Relaxed surfaces of TiSbCo (F-43m)

Miller indices refer to the conventional cell with roughly a = 5.8 Å. A slab's termination, or an adsorbate's site, needn't be the most stable one. Unless it was free, the lattice is the bulk crystal's, which may come from another functional.

A (110) slab (8 Co, 8 Sb and 8 Ti atoms), relaxed in r2SCAN+rVV10:
24
Lattice="4.1266 0 0 0 5.8359 0 0 0 29.1432" pbc="T T F"
Sb 0 3.053 7.143
Ti 0 0.098 7.512
Co 2.063 1.499 7.54
Ti 2.063 2.847 9.341
Co 0 4.398 9.389
Sb 2.063 5.776 9.472
Co 2.063 1.427 11.497
Sb 0 2.899 11.451
Ti 0 5.819 11.497
Ti 2.063 2.886 13.529
Co 0 4.347 13.531
Sb 2.063 5.803 13.554
Co 2.063 1.429 15.612
Sb 0 2.885 15.589
Ti 0 5.804 15.615
Ti 2.063 2.902 17.646
Co 0 4.345 17.646
Sb 2.063 5.817 17.693
Sb 0 2.858 19.671
Co 2.063 1.48 19.754
Ti 0 5.765 19.802
Ti 2.063 3.016 21.631
Co 0 4.417 21.603
Sb 2.063 0.135 22

A (100) slab (10 Co, 10 Sb and 10 Ti atoms), relaxed in r2SCAN+rVV10:
30
Lattice="5.8359 0 0 0 5.8359 0 0 0 29.2898" pbc="T T F"
Co 1.459 4.377 7.674
Sb 3.054 0.136 8.686
Sb 5.7 2.782 8.686
Ti 2.797 3.039 8.906
Ti 0.121 5.715 8.906
Co 1.459 1.459 10.286
Co 4.377 4.377 10.287
Ti 0.007 2.925 11.687
Ti 2.911 5.829 11.687
Sb 5.831 0.005 11.754
Sb 2.923 2.913 11.754
Co 4.377 1.459 13.184
Co 1.459 4.377 13.185
Ti 0.002 0 14.645
Sb 2.919 0 14.645
Ti 2.916 2.918 14.645
Sb 5.835 2.918 14.645
Co 1.459 1.459 16.104
Co 4.377 4.377 16.106
Sb 2.923 2.923 17.535
Sb 5.831 5.831 17.535
Ti 2.911 0.007 17.603
Ti 0.007 2.911 17.603
Co 4.377 1.459 19.003
Co 1.459 4.377 19.003
Ti 0.121 0.121 20.384
Ti 2.797 2.797 20.384
Sb 5.7 3.054 20.604
Sb 3.054 5.7 20.604
Co 1.459 1.459 21.616

A (210) slab (20 Co, 20 Sb and 20 Ti atoms), relaxed in r2SCAN+rVV10:
60
Lattice="5.8359 0 0 0 13.0495 0 0 0 27.7495" pbc="T T F"
Co 4.294 1.818 7.587
Sb 2.639 12.954 7.78
Sb 5.71 6.535 7.867
Ti 5.599 0.144 8.233
Ti 2.838 6.62 8.205
Co 1.537 4.743 8.756
Co 4.306 11.185 8.809
Sb 0.083 2.752 9.241
Sb 2.875 9.178 9.22
Ti 2.995 2.518 9.334
Ti 5.818 9.074 9.341
Co 1.423 0.68 9.983
Co 4.364 7.211 9.986
Ti 2.989 11.782 10.549
Ti 0.092 5.266 10.569
Sb 0.063 11.718 10.646
Sb 3.016 5.193 10.657
Co 4.426 3.246 11.269
Co 1.464 9.758 11.254
Ti 0.023 1.318 11.888
Sb 2.943 1.3 11.929
Sb 0.028 7.823 11.937
Ti 2.942 7.843 11.909
Co 1.513 5.88 12.566
Co 4.412 12.397 12.577
Sb 0.049 3.92 13.213
Ti 2.963 3.91 13.227
Ti 0.026 10.441 13.231
Sb 2.944 10.44 13.208
Co 1.492 1.958 13.877
Co 4.41 8.482 13.872
Sb 0.026 0 14.541
Ti 2.944 -0.001 14.518
Ti 0.045 6.53 14.523
Sb 2.966 6.52 14.537
Co 4.431 4.559 15.184
Co 1.494 11.092 15.173
Ti 0.024 2.596 15.84
Sb 2.946 2.617 15.812
Sb 0.025 9.14 15.82
Ti 2.941 9.121 15.861
Co 4.382 0.681 16.496
Co 1.508 7.193 16.48
Sb 0.098 5.247 17.093
Sb 2.981 11.771 17.104
Ti 3.01 5.174 17.181
Ti 0.071 11.707 17.201
Co 1.446 3.229 17.764
Co 4.341 9.759 17.767
Ti 2.9 1.366 18.408
Ti 0.077 7.921 18.415
Sb 5.793 1.262 18.53
Sb 3.001 7.687 18.509
Co 1.388 12.305 18.94
Co 4.455 5.696 18.994
Ti 5.756 3.819 19.544
Ti 2.681 10.295 19.517
Sb 2.792 3.904 19.883
Sb 5.557 10.535 19.969
Co 1.376 8.621 20.163
